Relaxed surfaces of NaSr3IrO6 (R-3c)

Miller indices refer to the conventional cell with roughly a = 9.6 Å, c = 11.6 Å. A slab's termination, or an adsorbate's site, needn't be the most stable one. Unless it was free, the lattice is the bulk crystal's, which may come from another functional.

A (11-20) slab (6 Ir, 6 Na, 36 O and 18 Sr atoms, net moment 12 μB), relaxed in r2SCAN:
66
Lattice="6.7933 0 0 -0.2045 9.4598 0 0 0 28.4574" pbc="T T F"
Sr 0.807 0.595 7.908
Sr 2.457 3.931 7.924
O 0.357 5.632 7.877
O 2.71 8.35 7.862
Sr 4.931 6.991 8.269
O 2.944 1.659 8.482
O 0.318 2.862 8.494
O 4.658 4.598 8.767
O 5.197 9.389 8.76
Na 5.026 2.262 9.173
Ir 6.619 4.614 9.378
Na 1.532 6.99 9.433
Ir 3.234 9.367 9.365
O 1.734 4.698 10.09
O 1.325 9.275 10.066
O 6.232 6.337 10.379
O 3.625 7.647 10.363
Sr 1.627 2.249 10.827
O 3.932 0.93 10.958
O 6.117 3.593 10.968
Sr 3.996 5.298 11.174
Sr 5.858 8.704 11.16
Sr 0.588 5.293 12.498
Sr 2.474 8.67 12.493
O 0.501 0.968 12.629
O 2.783 3.554 12.653
Sr 5.038 2.242 12.856
O 2.839 6.304 13.256
O 0.187 7.684 13.265
O 5.179 4.716 13.577
O 4.665 9.237 13.577
Ir 3.275 4.597 14.229
Na 4.9 6.977 14.199
Ir 6.57 9.327 14.229
Na 1.65 2.218 14.258
O 1.372 4.479 14.88
O 1.681 9.417 14.881
O 6.364 1.511 15.192
O 3.712 2.891 15.201
Sr 1.513 6.953 15.602
O 3.768 5.641 15.804
O 6.05 8.227 15.829
Sr 4.077 0.525 15.965
Sr 5.963 3.902 15.96
Sr 0.692 0.491 17.298
Sr 2.555 3.897 17.284
O 0.433 5.602 17.49
O 2.619 8.265 17.499
Sr 4.924 6.946 17.63
O 2.926 1.548 18.094
O 0.318 2.858 18.079
O 4.817 4.497 18.368
O 5.021 9.38 18.391
Na 5.019 2.205 19.024
Ir -0.068 4.581 19.079
Ir 3.112 9.288 19.093
Na 1.524 6.933 19.285
O 1.892 4.597 19.69
O 1.149 9.266 19.698
O 6.232 6.332 19.963
O 3.606 7.536 19.975
Sr 1.62 2.204 20.188
Sr 4.094 5.264 20.534
Sr 5.744 8.6 20.549
O 3.841 0.845 20.596
O 6.193 3.562 20.58

A (01-12) slab (6 Ir, 6 Na, 36 O and 18 Sr atoms, net moment 12 μB), relaxed in r2SCAN:
66
Lattice="6.7933 0 0 -0.0191 9.6212 0 0 0 29.577" pbc="T T F"
Na 1.896 9.384 7.681
Sr 1.521 3.473 7.967
O 0.545 5.778 8.416
O 3.728 8.472 8.468
O 2.627 1.52 8.886
O 6.276 3.191 9.036
Sr 5.919 7.792 9.468
Sr 2.594 6.508 9.608
O 4.831 5.426 9.932
O 1.366 8.859 9.867
Ir 6.706 4.778 10.049
Ir 3.288 9.555 10.015
O 5.172 0.551 10.206
O 1.843 4.113 10.195
Sr 4.09 2.951 10.526
Sr 0.561 1.579 10.709
O 0.412 6.331 11.159
O 3.814 7.981 11.184
O 2.841 0.899 11.649
O 6.227 3.773 11.73
Na 1.526 4.662 12.441
Sr 4.939 6.044 12.449
Na 4.918 9.554 12.431
Sr 1.55 8.185 12.452
O 0.223 0.858 13.088
O 3.596 3.736 13.137
O 2.675 6.303 13.717
O 6.092 7.92 13.751
Sr 2.466 1.606 14.111
Sr 5.861 2.968 14.098
O 4.683 0.508 14.667
O 1.279 4.023 14.678
Ir 3.183 4.68 14.788
Ir 6.57 9.491 14.788
O 5.086 5.338 14.899
O 1.682 8.853 14.91
Sr 0.504 6.393 15.479
Sr 3.899 7.755 15.466
O 0.274 1.44 15.826
O 3.69 3.058 15.86
O 2.769 5.624 16.44
O 6.143 8.502 16.489
Sr 4.815 1.175 17.125
Sr 1.426 3.316 17.128
Na 4.839 4.699 17.136
Na 1.428 9.427 17.146
O 0.138 5.588 17.847
O 3.524 8.462 17.928
O 2.551 1.38 18.393
O 5.953 3.03 18.418
Sr 5.804 7.782 18.868
Sr 2.275 6.409 19.051
O 4.522 5.248 19.382
O 1.193 8.81 19.371
Ir 6.453 4.583 19.528
O 1.535 3.934 19.645
Ir 3.058 9.427 19.562
O 5 0.502 19.709
Sr 3.771 2.853 19.969
Sr 0.446 1.569 20.109
O 0.089 6.17 20.541
O 3.739 7.84 20.691
O 2.637 0.889 21.109
O 5.821 3.583 21.161
Sr 4.844 5.888 21.61
Na 4.45 9.598 21.896

A (10-11) slab (4 Ir, 4 Na, 24 O and 12 Sr atoms, net moment 8 μB), relaxed in r2SCAN with the first 15 atoms held:
44
Lattice="6.7933 0 0 -0.0927 6.7927 0 0 0 28.0237" pbc="T T F"
Ir 3.183 3.226 11.78
O 1.282 2.678 12.139
O 2.745 5.123 12.304
Sr 5.857 1.538 12.511
O 0.08 6.093 13.285
Sr 2.462 0.53 13.455
Na 4.795 4.93 13.455
O 3.661 2.837 13.625
Sr 1.409 3.915 14.399
O 4.668 0.185 14.607
O 0.298 1.681 14.771
Ir 6.477 6.566 15.13
O 5.955 4.658 15.488
O 1.586 6.154 15.653
Sr 4.845 2.424 15.861
Sr 1.301 3.976 7.912
O 4.895 0.383 7.959
O 0.351 1.893 8.249
Ir 6.62 0.008 8.518
O 6.029 4.81 8.771
O 1.564 6.252 8.862
Sr 4.954 2.591 9.233
O 2.688 3.64 9.836
Na 1.628 1.519 10.116
Sr 3.871 5.906 10.059
O 6.313 0.318 10.381
Sr 0.487 4.896 11.121
O 3.633 1.324 11.219
O 5.084 3.782 11.419
O 2.582 3.497 16.695
Na 1.472 1.429 16.774
Sr 3.812 5.765 16.811
O 6.164 0.276 16.939
O 3.475 1.179 17.94
Sr 0.411 4.784 17.903
O 4.972 3.634 18.106
Ir 3.089 3.073 18.559
O 1.215 2.471 18.899
O 2.78 4.984 19.043
Sr 5.755 1.421 19.118
O 6.66 6.213 19.846
Sr 2.152 0.342 19.969
Na 4.918 4.711 20.193
O 3.696 2.51 20.263

A (21-31) slab (8 Ir, 8 Na, 48 O and 24 Sr atoms, net moment 16 μB), relaxed in r2SCAN with the first 38 atoms held:
88
Lattice="6.7933 0 0 -0.2972 15.0456 0 0 0 28.9805" pbc="T T F"
O 4.971 10.575 11.984
O 6.048 4.214 12.207
O 2.633 12.175 12.174
Sr 2.258 14.658 12.225
O 6.174 7.007 12.478
Ir 3.071 10.244 12.549
O -0.032 13.481 12.62
O 0.391 1.228 12.891
Sr 3.884 5.83 12.874
O 3.508 8.313 12.925
O 1.171 9.913 13.114
Na 4.684 12.515 13.29
O 4.463 14.861 13.41
Sr 4.938 2.379 13.536
O 2.685 3.689 13.749
Sr 5.745 9.057 13.956
Ir 6.365 14.725 14.061
Sr 0.489 5.348 14.167
O 3.549 10.716 14.374
Sr 1.297 12.026 14.587
O 1.474 14.59 14.713
Na 1.551 1.89 14.833
O 5.064 4.493 15.009
O 2.726 6.093 15.198
Sr 2.35 8.575 15.249
O 5.843 13.177 15.232
O 6.267 0.925 15.503
Ir 3.164 4.162 15.574
O 0.061 7.399 15.645
O 3.601 2.231 15.949
O 0.187 10.192 15.916
Sr 3.679 14.793 15.898
O 1.263 3.831 16.139
Na 4.776 6.433 16.315
O 4.556 8.779 16.434
Sr 4.733 11.342 16.56
O 2.481 12.652 16.773
Sr 5.838 2.975 16.98
O 2.483 0.813 7.754
Sr 0.502 2.32 8.291
Na 1.063 14.037 8.746
O 5.07 1.483 8.934
O 2.763 3.122 9.182
Ir 3.227 1.214 9.417
Sr 2.307 5.491 9.359
O 0.158 4.292 9.591
O 6.15 12.843 9.696
O 0.235 7.13 9.87
O 3.223 14.352 9.884
Sr 3.963 12.071 10.009
O 1.312 0.942 10.107
Na 4.845 3.521 10.146
O 4.53 5.881 10.415
Sr 4.849 8.295 10.736
O 2.695 9.844 10.67
Sr 5.91 -0.001 10.875
Ir 6.514 5.684 10.986
O 3.744 1.689 11.294
Sr 0.431 11.454 11.254
Sr 1.507 2.985 11.608
O 1.637 5.56 11.653
Na 1.434 7.979 11.741
Ir 6.474 8.642 17.134
Sr 0.311 14.296 17.177
O 3.67 4.683 17.502
Sr 1.291 5.933 17.531
O 1.621 8.439 17.729
Na 1.328 10.82 17.985
O 4.863 13.416 18.022
O 2.835 0.004 18.314
Sr 2.506 2.559 18.274
O 5.822 7.091 18.321
O 0.22 1.368 18.439
O 6.044 9.943 18.517
Ir 2.947 13.079 18.626
Sr 3.816 8.81 18.701
O 0.321 4.112 18.94
O 3.446 11.134 18.863
O 0.996 12.869 19.212
Na 4.886 0.263 19.44
Sr 5.079 5.111 19.441
O 4.845 2.65 19.513
Sr 5.576 12.016 19.833
Ir 6.7 2.34 20.052
O 3.504 13.449 20.4
Sr 1.472 14.913 20.624
O 1.669 2.351 20.654
O 6.344 0.763 21.067
